Relaxed structures: I4/mmm ZrAl3(001) on Pm-3m SrTiO3(100)

1 cell of ZrAl3(001) on 1 of SrTiO3(100), with [100] along [010]; the film is strained by −2.3% and −2.3% in the plane and +1.5% along its normal. The learned potential PET-MAD placed the film on the substrate, for up to three pairs of terminations. DFT then relaxed up to 6 Å on each side of the interface, with the rest of the substrate held and the rest of the film rigid, and the same atoms of each slab alone.

The interface (12 Al, 15 O, 5 Sr, 5 Ti and 4 Zr atoms), relaxed in r2SCAN+rVV10:
41
Lattice="3.902 0 0 0 3.902 0 0 0 48" pbc="T T F"
O 1.948 1.948 6.69
Sr 0.004 0.002 6.899
O 3.901 1.949 8.636
Ti 1.952 1.952 8.591
O 1.95 3.9 8.636
Sr 0.002 0.001 10.644
O 1.95 1.949 10.602
O 1.951 0 12.537
O 0 1.951 12.537
Ti 1.951 1.951 12.537
Sr 0 0 14.488
O 1.951 1.951 14.488
O 1.951 0 16.439
O 0 1.951 16.439
Ti 1.951 1.951 16.439
Sr 0 0 18.39
O 1.951 1.951 18.39
Ti 1.951 1.953 20.319
O 1.952 0 20.369
O 0.001 1.951 20.368
Sr 0 0.003 22.244
O 1.952 1.951 22.315
Ti 1.952 1.954 24.219
O 1.952 0.003 24.358
O 0.001 1.954 24.357
Al 1.952 0.004 26.286
Al 0.001 1.954 26.286
Zr 0.002 0.004 28.415
Al 1.953 1.954 28.435
Al 1.953 0.004 30.561
Al 0.002 1.955 30.561
Zr 0.002 0.004 32.646
Al 1.953 1.954 32.727
Al 1.953 0.003 34.913
Al 0.003 1.956 34.914
Al 0.004 0.002 37.037
Zr 1.956 1.953 37.19
Al 1.956 0.004 39.234
Al 0.004 1.954 39.234
Zr 1.953 1.952 41.215
Al 0.002 0.003 41.347

The strained slab of I4/mmm ZrAl3(001) alone (12 Al and 4 Zr atoms), relaxed in r2SCAN+rVV10:
16
Lattice="3.902 0 0 0 3.902 0 0 0 28.8" pbc="T T F"
Al 1.959 0.005 6.897
Al 0.008 1.956 6.897
Al 1.959 1.956 9.016
Zr 0.008 0.005 9.067
Al 1.96 0.005 11.172
Al 0.009 1.956 11.173
Zr 0.009 0.005 13.234
Al 1.96 1.956 13.315
Al 1.96 0.005 15.501
Al 0.01 1.958 15.502
Al 0.011 0.003 17.625
Zr 1.963 1.955 17.778
Al 1.963 0.005 19.822
Al 0.01 1.955 19.822
Zr 1.96 1.954 21.803
Al 0.008 0.005 21.935

The interface (12 Al, 15 O, 5 Sr, 5 Ti and 4 Zr atoms), relaxed in r2SCAN+rVV10:
41
Lattice="3.902 0 0 0 3.902 0 0 0 50.4" pbc="T T F"
O 1.989 0.034 7.603
O 0.046 1.979 7.609
Ti 1.89 1.905 7.697
Sr 3.867 3.886 9.437
O 1.97 1.957 9.537
O 1.979 0.001 11.488
Ti 1.908 1.948 11.505
O 0.022 1.952 11.487
Sr 0 0 13.427
O 1.951 1.951 13.427
O 1.951 0 15.378
O 0 1.951 15.378
Ti 1.951 1.951 15.378
Sr 0 0 17.329
O 1.951 1.951 17.329
O 1.951 0 19.28
O 0 1.951 19.28
Ti 1.951 1.951 19.28
Sr 0.001 3.901 21.166
O 1.951 1.951 21.264
O 1.952 0 23.224
O 0.001 1.951 23.224
Ti 1.952 1.95 23.158
Sr 0.001 3.902 24.88
O 1.952 1.95 25.341
Zr 1.953 1.95 27.403
Al 0.002 3.9 27.964
Al 0.002 1.949 29.813
Al 1.953 3.9 29.813
Zr 1.953 1.949 31.895
Al 0.002 3.9 32.03
Al 0.002 1.948 34.164
Al 1.954 3.901 34.165
Al 1.952 1.949 36.354
Zr 0.002 3.9 36.431
Al 3.899 1.949 38.497
Al 1.949 3.9 38.496
Zr 3.899 3.9 40.572
Al 1.947 1.95 40.65
Al 3.9 1.95 42.801
Al 1.947 3.9 42.802

The strained slab of I4/mmm ZrAl3(001) alone (12 Al and 4 Zr atoms), relaxed in r2SCAN+rVV10:
16
Lattice="3.902 0 0 0 3.902 0 0 0 28.8" pbc="T T F"
Al 0.003 3.899 6.784
Zr 1.954 1.948 6.941
Al 0.003 1.948 8.943
Al 1.954 3.899 8.943
Zr 1.954 1.948 11.007
Al 0.003 3.899 11.101
Al 0.002 1.948 13.297
Al 1.954 3.9 13.298
Al 1.953 1.948 15.486
Zr 0.002 3.9 15.564
Al 3.899 1.949 17.63
Al 1.949 3.899 17.629
Zr 3.9 3.899 19.704
Al 1.947 1.949 19.783
Al 3.9 1.949 21.934
Al 1.947 3.899 21.935

The interface (12 Al, 15 O, 5 Sr, 5 Ti and 4 Zr atoms), relaxed in r2SCAN+rVV10:
41
Lattice="3.902 0 0 0 3.902 0 0 0 48" pbc="T T F"
O 1.948 1.948 6.565
Sr 0.004 0.002 6.773
O 3.901 1.949 8.511
Ti 1.952 1.952 8.465
O 1.95 3.9 8.51
Sr 0.002 0.001 10.519
O 1.95 1.949 10.476
O 1.951 0 12.412
O 0 1.951 12.412
Ti 1.951 1.951 12.412
Sr 0 0 14.362
O 1.951 1.951 14.362
O 1.951 0 16.314
O 0 1.951 16.314
Ti 1.951 1.951 16.314
Sr 0 0 18.265
O 1.951 1.951 18.265
O 1.951 0 20.212
O 0 1.951 20.23
Ti 1.952 1.952 20.203
Sr 0.001 0.001 22.172
O 1.952 1.952 22.162
O 1.953 0.001 24.062
Ti 1.952 1.952 24.08
O 0.001 1.952 24.239
Al 1.953 0.001 26.107
Zr 0.002 1.952 26.468
Al 0.002 0.002 28.508
Al 1.953 1.952 28.519
Zr 0.002 1.953 30.596
Al 1.953 0.002 30.682
Al 0.003 0.003 32.87
Al 1.953 1.952 32.87
Zr 1.953 0.002 35.137
Al 0.001 1.953 35.059
Al 3.9 0.001 37.202
Al 1.948 1.953 37.203
Zr 1.948 0.002 39.277
Al 3.898 1.953 39.356
Al 3.898 0.001 41.508
Al 1.949 1.953 41.507
